Relaxed structures from a DFT study of Al at the Σ9 (111)/(-1-15)[1-10] asymmetric tilt grain boundary in fcc Cu

They can include metastable forms and reference structures, such as a clean host or a free molecule. Learned potentials proposed many of the starting structures, and made any amorphous part.

A slab (AlCu215), relaxed in r2SCAN with the first 36 atoms held:
216
Lattice="7.5851 0 0 0 13.1378 0 0 0 36.36" pbc="T T F"
Cu 0.634 2.524 16.839
Cu 3.162 2.524 16.839
Cu 5.69 2.524 16.839
Cu 1.898 9.424 17.022
Cu 4.426 9.424 17.022
Cu 6.955 9.424 17.022
Cu 0.634 4.901 17.358
Cu 3.162 4.901 17.358
Cu 5.69 4.901 17.358
Cu 0.634 11.555 17.568
Cu 3.162 11.555 17.568
Cu 5.69 11.555 17.568
Cu 1.898 0.599 17.704
Cu 4.426 0.599 17.704
Cu 6.955 0.599 17.704
Cu 0.634 7.413 17.713
Cu 3.162 7.413 17.713
Cu 5.69 7.413 17.713
Cu 1.898 3.541 19.184
Cu 4.426 3.541 19.184
Cu 6.955 3.541 19.184
Cu 0.634 10.026 19.457
Cu 3.162 10.026 19.457
Cu 5.69 10.026 19.457
Cu 0.634 1.389 19.61
Cu 3.162 1.389 19.61
Cu 5.69 1.389 19.61
Cu 0.634 5.734 19.612
Cu 3.162 5.734 19.612
Cu 5.69 5.734 19.612
Cu 1.898 12.249 19.642
Cu 4.426 12.249 19.642
Cu 6.955 12.249 19.642
Cu 1.898 7.91 19.709
Cu 4.426 7.91 19.709
Cu 6.955 7.91 19.709
Cu 3.179 5.749 6.513
Cu 0.649 5.75 6.515
Cu 5.705 5.75 6.512
Cu 1.919 11.89 6.474
Cu 4.446 11.904 6.474
Cu 6.972 11.89 6.474
Cu 6.968 7.95 6.791
Cu 1.913 7.95 6.791
Cu 4.44 7.95 6.795
Cu 1.928 1.245 7.01
Cu 6.966 1.246 7.008
Cu 4.447 1.257 7.026
Cu 1.92 3.792 7.585
Cu 4.44 3.784 7.588
Cu 6.961 3.792 7.584
Cu 0.654 10.056 7.569
Cu 3.184 10.061 7.57
Cu 5.709 10.062 7.571
Cu 0.652 12.684 8.373
Cu 3.185 12.698 8.379
Cu 5.705 12.699 8.379
Cu 1.914 6.175 8.527
Cu 4.442 6.168 8.527
Cu 6.97 6.175 8.527
Al 0.65 2.055 8.99
Cu 3.189 2.057 8.995
Cu 5.696 2.058 8.994
Cu 1.919 8.56 9.147
Cu 4.447 8.558 9.148
Cu 6.975 8.56 9.147
Cu 1.916 10.963 9.687
Cu 4.442 10.966 9.689
Cu 6.969 10.963 9.687
Cu 0.647 4.441 9.777
Cu 3.178 4.426 9.766
Cu 5.702 4.426 9.767
Cu 1.917 0.3 10.417
Cu 4.442 0.307 10.421
Cu 6.965 0.3 10.417
Cu 0.65 6.892 10.566
Cu 3.178 6.885 10.563
Cu 5.707 6.885 10.563
Cu 1.916 2.72 11.114
Cu 4.438 2.714 11.112
Cu 6.96 2.719 11.114
Cu 0.649 9.298 11.181
Cu 3.177 9.295 11.181
Cu 5.705 9.296 11.181
Cu 4.436 5.147 11.83
Cu 1.908 5.154 11.835
Cu 6.963 5.153 11.835
Cu 0.643 11.705 11.751
Cu 3.172 11.706 11.752
Cu 5.699 11.706 11.753
Cu 0.643 1.03 12.507
Cu 3.171 1.031 12.506
Cu 5.7 1.032 12.507
Cu 4.438 7.619 12.65
Cu 1.909 7.62 12.652
Cu 6.966 7.62 12.653
Cu 0.642 3.454 13.183
Cu 3.171 3.454 13.186
Cu 5.697 3.454 13.187
Cu 1.905 10.011 13.231
Cu 4.434 10.01 13.232
Cu 6.962 10.011 13.231
Cu 1.903 12.432 13.774
Cu 4.431 12.433 13.774
Cu 6.96 12.433 13.774
Cu 0.64 5.858 13.875
Cu 3.169 5.858 13.873
Cu 5.696 5.858 13.873
Cu 1.905 1.812 14.593
Cu 4.433 1.811 14.592
Cu 6.962 1.813 14.593
Cu 0.641 8.385 14.807
Cu 3.17 8.384 14.805
Cu 5.698 8.384 14.806
Cu 1.901 4.142 15.294
Cu 4.429 4.141 15.296
Cu 6.958 4.142 15.294
Cu 0.633 10.786 15.258
Cu 3.162 10.785 15.258
Cu 5.69 10.785 15.258
Cu 0.638 0.06 15.726
Cu 3.166 0.059 15.726
Cu 5.696 0.059 15.726
Cu 1.901 6.535 15.863
Cu 4.429 6.535 15.862
Cu 6.957 6.535 15.863
Cu 0.639 2.891 21.511
Cu 3.167 2.891 21.511
Cu 5.696 2.891 21.511
Cu 1.903 0.658 21.646
Cu 4.431 0.658 21.646
Cu 6.96 0.658 21.645
Cu 1.903 5.021 21.621
Cu 4.431 5.021 21.62
Cu 6.96 5.021 21.62
Cu 1.904 9.425 21.642
Cu 4.432 9.425 21.643
Cu 6.961 9.425 21.643
Cu 0.639 7.206 21.716
Cu 3.167 7.205 21.716
Cu 5.695 7.206 21.716
Cu 0.639 11.579 21.663
Cu 3.168 11.579 21.663
Cu 5.696 11.579 21.663
Cu 1.913 2.144 23.638
Cu 4.441 2.144 23.638
Cu 6.969 2.144 23.638
Cu 0.647 4.31 23.671
Cu 3.175 4.31 23.671
Cu 5.703 4.31 23.671
Cu 1.91 6.488 23.739
Cu 4.439 6.488 23.739
Cu 6.967 6.488 23.739
Cu 0.648 8.693 23.723
Cu 3.176 8.693 23.723
Cu 5.705 8.693 23.723
Cu 1.911 10.878 23.723
Cu 4.439 10.878 23.723
Cu 6.968 10.878 23.723
Cu 0.647 13.073 23.699
Cu 3.176 13.073 23.699
Cu 5.704 13.073 23.699
Cu 0.647 1.406 25.728
Cu 3.175 1.406 25.728
Cu 5.704 1.406 25.728
Cu 1.911 3.588 25.739
Cu 4.439 3.588 25.739
Cu 6.968 3.588 25.739
Cu 0.647 5.766 25.782
Cu 3.175 5.766 25.783
Cu 5.704 5.766 25.783
Cu 1.911 7.961 25.787
Cu 4.44 7.961 25.787
Cu 6.968 7.961 25.787
Cu 0.647 10.153 25.784
Cu 3.175 10.153 25.784
Cu 5.703 10.153 25.784
Cu 1.911 12.348 25.769
Cu 4.439 12.348 25.769
Cu 6.967 12.348 25.769
Cu 1.921 0.681 27.802
Cu 4.449 0.681 27.802
Cu 6.978 0.681 27.802
Cu 0.655 2.866 27.8
Cu 3.184 2.865 27.8
Cu 5.712 2.865 27.8
Cu 1.92 5.047 27.829
Cu 4.448 5.047 27.83
Cu 6.976 5.047 27.829
Cu 0.656 7.238 27.842
Cu 3.185 7.238 27.842
Cu 5.713 7.238 27.843
Cu 1.92 9.43 27.841
Cu 4.448 9.43 27.841
Cu 6.976 9.43 27.842
Cu 0.656 11.623 27.828
Cu 3.184 11.623 27.828
Cu 5.713 11.623 27.828
Cu 1.924 2.138 29.848
Cu 4.453 2.138 29.848
Cu 6.981 2.138 29.847
Cu 0.66 4.321 29.865
Cu 3.188 4.321 29.866
Cu 5.716 4.32 29.866
Cu 1.925 6.51 29.882
Cu 4.453 6.51 29.882
Cu 6.981 6.51 29.882
Cu 0.66 8.703 29.884
Cu 3.188 8.703 29.884
Cu 5.717 8.703 29.885
Cu 1.924 10.898 29.875
Cu 4.453 10.898 29.874
Cu 6.981 10.898 29.875
Cu 0.661 13.091 29.854
Cu 3.189 13.091 29.854
Cu 5.718 13.091 29.854
